Relaxed point defects in DyRuB2 (Pnma)

Each is one defect in a periodic cell, named by the atoms that it adds and removes. Nearby atoms may have rearranged, and its site needn't be the most stable one. Unless it was free, the lattice is the bulk crystal's, which may come from another functional.

One Dy vacancy (B32Dy15Ru16), relaxed in r2SCAN:
63
Lattice="5.8788 -5.2995 6.3441 -5.8788 -5.2995 6.3441 -5.8788 -5.2995 -6.3441" pbc="T T T"
Dy -5.93 -6.494 -4.115
B -3.684 -4.894 -3.494
B -8.07 -7.495 -2.922
Ru -3.986 -6.647 -2.016
Ru -6.929 -6.588 -1.165
Ru -1.079 -6.579 -1.152
Ru -1.079 -1.37 -1.152
Dy -3.05 -3.975 -1.078
Dy -8.762 -9.274 -1.02
Dy -2.87 -9.274 -1.03
B -5.095 -7.519 -0.293
B -5.113 -5.726 -0.301
B -6.632 -10.152 0.2
B -6.632 -8.397 0.2
B -0.748 -10.141 0.254
B -0.748 -8.407 0.254
B -0.802 -4.894 0.303
B -0.802 -3.055 0.303
Dy -2.994 -6.61 1.025
Ru 1.033 -3.975 1.118
Ru -4.792 -9.274 1.155
Ru -7.722 -9.274 1.995
Ru -1.897 -9.274 2.021
Ru -1.888 -3.975 1.983
Dy -5.928 -11.904 2.144
Dy -5.928 -6.645 2.144
Dy -0.052 -6.755 2.229
B 2.195 -8.355 2.85
B -3.722 -10.15 2.926
B -3.722 -8.399 2.926
B -3.709 -4.852 2.939
B 2.203 -4.836 2.909
B 2.203 -3.113 2.909
B -8.041 -12.804 3.399
B -2.232 -11.067 3.393
B -8.044 -11.05 3.408
B -8.044 -7.499 3.408
B -2.232 -7.482 3.393
B -2.191 -5.754 3.422
Dy -5.826 -9.274 4.214
Dy 0.067 -3.975 4.157
Ru -4.043 -11.93 4.343
Ru -4.043 -6.618 4.343
Ru 1.893 -6.602 4.329
Dy -2.711 -9.274 5.202
Ru -1.05 -6.661 5.179
B 0.766 -7.522 6.043
B -5.126 -12.799 6.094
B -5.136 -11.038 6.141
B -5.136 -7.51 6.141
B -5.126 -5.749 6.094
B 0.784 -5.73 6.051
B -0.698 -10.192 6.593
B -0.698 -8.356 6.593
Dy -2.988 -11.89 7.35
Dy -2.988 -6.659 7.35
Dy 2.885 -6.639 7.369
Ru -4.762 -14.574 7.538
Ru 1.085 -9.274 7.511
Ru -1.835 -9.274 8.291
B 2.17 -8.397 9.283
B -2.162 -11.044 9.743
Dy 0.055 -9.274 10.548
